Relaxed structures from a DFT study of these cases:
- Al on In's site with added H near the interface of amorphous HfO2 on amorphous In3GaZn2O8
- Al on In's site near the interface of amorphous HfO2 on amorphous In3GaZn2O8

They can include metastable forms and reference structures, such as a clean host or a free molecule. Learned potentials proposed many of the starting structures, and made any amorphous part.

A periodic cell (Ga10Hf40In30O160Zn20), relaxed in r2SCAN:
260
Lattice="11 0 0 0 11 0 0 0 26.6804" pbc="T T T"
O 4.329 5.684 0.324
In 1.722 9.218 0.282
O 5.059 10.961 0.504
Ga 0.824 4.049 0.732
O 3.475 8.211 0.717
In 9.608 1.801 0.947
O 10.485 5.345 0.889
Zn 5.04 1.839 1.06
O 0.42 7.719 1.113
O 6.966 5.259 1.426
Zn 6.899 7.36 1.42
O 7.415 9.607 1.462
O 8.851 7.3 1.556
In 9.609 9.345 1.806
O 0.533 2.583 1.883
O 0.691 10.149 1.911
O 1.919 4.991 2.008
In 4.838 9.466 1.963
In 1.816 0.917 2.065
In 3.653 6.449 2.111
Zn 7.214 0.371 2.265
In 8.857 5.236 2.319
O 3.525 2.131 2.364
Ga 0.729 6.416 2.414
O 9.218 0.366 2.475
O 6.352 2.213 2.533
Zn 5.909 4.08 2.493
O 9.079 3.163 2.734
O 5.381 7.566 2.75
O 3.121 10.373 2.949
Zn 2.997 3.736 3.313
O 2.119 7.281 3.314
O 4.557 4.976 3.495
O 5.793 10.65 3.526
Zn 4.303 0.871 3.744
O 10.507 5.84 3.663
In 1.555 9.197 3.758
In 10.926 3.4 3.933
O 10.272 9.038 3.903
Zn 7.717 2.377 3.966
O 0.674 1.265 4.18
O 7.87 5.613 4.211
In 9.949 0.093 4.516
In 5.769 6.571 4.66
In 9.247 7.339 4.707
O 1.824 3.757 4.862
O 7.286 8.066 4.928
O 8.011 0.664 4.973
In 6.637 9.926 5.326
O 3.526 1.388 5.378
O 9.751 3.667 5.625
O 7.016 3.074 5.662
O 3.87 6.885 5.746
Ga 8.049 4.633 5.823
O 1.876 9.156 5.822
In 1.553 1.465 6.116
In 2.605 5.236 6.135
O 6.3 5.468 6.347
O 4.737 9.704 6.394
O 10.742 0.124 6.505
O 9.924 7.976 6.582
Ga 3.391 8.427 6.607
Ga 4.217 0.442 6.794
Zn 5.443 3.6 6.849
Zn 0.32 9.255 6.949
In 7.586 1.439 6.98
O 7.4 10.362 7.229
O 0.95 5.581 7.322
O 5.507 1.587 7.389
O 8.79 5.373 7.433
O 3.745 4.223 7.516
In 10.518 4.026 7.625
O 2.674 0.45 7.784
O 0.828 2.37 7.913
Ga 9.219 7.079 7.967
O 9.051 2.366 8.088
Zn 6.529 6.029 8.139
In 10.352 0.673 8.51
O 2.923 8.13 8.457
O 6.318 4.082 8.767
Zn 1.482 6.693 8.763
O 7.62 7.563 8.805
O 0.473 9.732 8.896
In 6.885 9.645 9.062
Zn 2.113 2.128 9.333
Zn 5.336 1.351 9.368
O 10.544 7.107 9.382
In 2.596 10.062 9.383
In 4.308 4.519 9.538
O 4.786 10.446 9.642
O 7.193 1.289 9.672
In 7.987 3.405 9.746
O 5.378 6.388 9.743
O 8.906 10.103 9.677
O 10.021 4.325 9.774
O 3.963 2.516 9.892
Ga 10.233 8.888 10.146
O 2.588 5.91 10.231
O 10.393 1.182 10.506
O 2.251 0.599 10.726
In 3.928 7.462 10.666
Ga 9.791 5.95 10.831
O 1.659 3.127 11.126
In 7.02 7.081 11.085
O 6.345 9.037 11.07
In 8.421 0.63 11.179
O 8.013 5.279 11.208
O 9.09 7.732 11.353
In 10.621 3.07 11.504
O 3.202 9.14 11.586
Ga 4.945 10.174 11.603
O 0.058 9.447 11.738
Zn 0.697 0.331 11.828
O 8.508 2.716 11.754
In 3.509 2.002 11.929
O 4.036 4.16 12.034
In 2.048 4.95 12.064
O 5.364 0.915 12.246
O 10.883 5.274 12.183
O 5.288 6.829 12.483
Zn 8.106 4.221 12.925
In 1.415 8.498 13.025
O 8.062 10.693 12.964
O 10.874 1.611 13.091
Ga 5.003 5.151 13.205
In 9.244 8.861 13.194
O 2.336 6.597 13.421
O 2.595 1.02 13.591
O 5.11 9.843 13.62
O 6.412 4.136 13.749
O 1.312 3.974 13.941
O 10.71 7.482 13.865
O 7.727 7.724 14.019
Zn 5.857 8.054 13.956
O 0.01 10.149 14.115
Hf 6.33 0.4 14.192
Zn 9.649 0.866 14.416
O 9.286 4.581 14.406
Hf 0.068 5.625 14.398
Zn 3.376 10.442 14.443
Hf 1.211 2.147 14.648
O 2.338 8.783 14.878
O 4.339 5.272 14.961
O 5.234 1.927 15.063
O 8.069 0.447 15.342
Hf 3.17 6.919 15.397
O 0.456 10.759 15.386
Zn 8.305 6.716 15.518
O 10.45 2.351 15.641
Hf 5.859 3.896 15.73
O 4.938 7.933 15.671
O 1.536 5.854 15.944
O 5.824 10.721 16.123
O 2.464 2.41 16.219
O 7.528 2.801 16.337
O 6.984 5.446 16.349
O 10.028 5.956 16.26
Hf 9.297 3.855 16.412
O 3.08 10.798 16.366
Hf 4.381 1.236 16.849
Hf 1.484 9.582 16.808
O 7.677 7.927 17.028
Hf 5.838 8.909 17.195
Hf 7.835 0.908 17.292
O 4.71 3.391 17.313
O 2.562 7.831 17.362
O 10.843 8.258 17.41
O 0.139 4.073 17.593
O 9.512 10.668 17.649
Hf 0.625 6.361 17.712
Hf 2.027 3.294 17.929
O 9.25 2.054 18.249
O 8.648 4.626 18.191
O 5.984 1.261 18.286
Hf 7.111 6.004 18.329
Hf 9.058 8.796 18.331
O 5.345 7.365 18.427
O 4.525 9.871 18.524
O 7.25 10.017 18.492
O 1.323 10.618 18.518
O 3.391 1.878 18.677
O 2.189 5.15 18.738
O 0.908 2.087 19.112
Hf 10.494 0.533 19.25
O 6.007 4.801 19.322
Hf 5.274 2.989 19.442
Hf 10.048 3.644 19.443
Hf 3.653 8.117 19.411
O 10.682 5.829 19.521
O 8.372 7.17 19.479
O 1.508 7.686 19.767
O 10.026 9.47 19.995
Hf 5.925 10.678 20.027
Hf 2.526 0.649 20.096
O 6.852 2.414 20.496
O 4.542 1.005 20.718
O 9.836 1.908 20.708
O 8.709 4.475 20.715
Hf 1.539 5.746 20.667
O 3.649 6.531 20.659
O 2.745 9.683 20.745
O 5.11 9.01 20.914
O 0.657 0.155 21.016
O 0.497 3.953 21.032
O 4.311 3.661 21.13
Hf 9.298 6.316 21.157
Hf 0.722 9.048 21.204
O 7.363 10.628 21.365
O 2.313 1.902 21.71
O 0.107 6.943 21.889
Hf 7.506 3.452 22.004
Hf 0.328 2.107 22.098
O 8.034 7.583 22.087
Hf 4.413 5.46 22.231
O 6.422 5.167 22.382
O 2.27 5.607 22.544
Hf 3.922 9.103 22.606
Hf 4.163 2.117 22.653
Hf 8.222 9.498 22.662
O 1.978 8.529 22.821
O 10.235 9.364 22.793
O 4.194 0.005 23.11
O 8.86 5.327 23.07
O 6.199 2.322 23.238
O 8.913 2.573 23.271
O 4.824 7.329 23.268
O 4.04 4.013 23.615
O 0.611 0.638 23.728
O 0.453 3.218 23.808
Hf 7.258 6.557 23.808
Hf 1.353 6.838 23.84
O 8.624 10.889 24.244
O 7.28 8.619 24.252
Hf 9.736 4.164 24.541
O 3.224 1.81 24.558
Hf 7.525 1.664 24.68
Hf 10.512 10.21 24.701
O 3.766 9.156 24.844
O 6.134 0.15 24.912
O 10.933 5.87 24.897
O 5.755 5.745 24.995
O 2.807 6.261 25.043
O 0.592 8.464 25.237
Hf 4.122 0.082 25.265
Hf 1.18 1.845 25.286
O 8.042 3.477 25.475
O 8.405 6.231 25.479
Hf 3.862 4.259 25.59
Hf 4.487 7.335 25.599
Hf 7.281 9.851 26.072
O 10.834 0.524 26.204
O 10.594 3.075 26.173
O 9.289 9.111 26.205
O 5.303 3.085 26.314
O 2.161 3.481 26.275
Zn 6.754 4.635 26.308
Hf 10.03 7.077 26.35
O 2.373 0.264 26.484
O 6.053 8.238 26.534
O 7.918 0.926 26.634
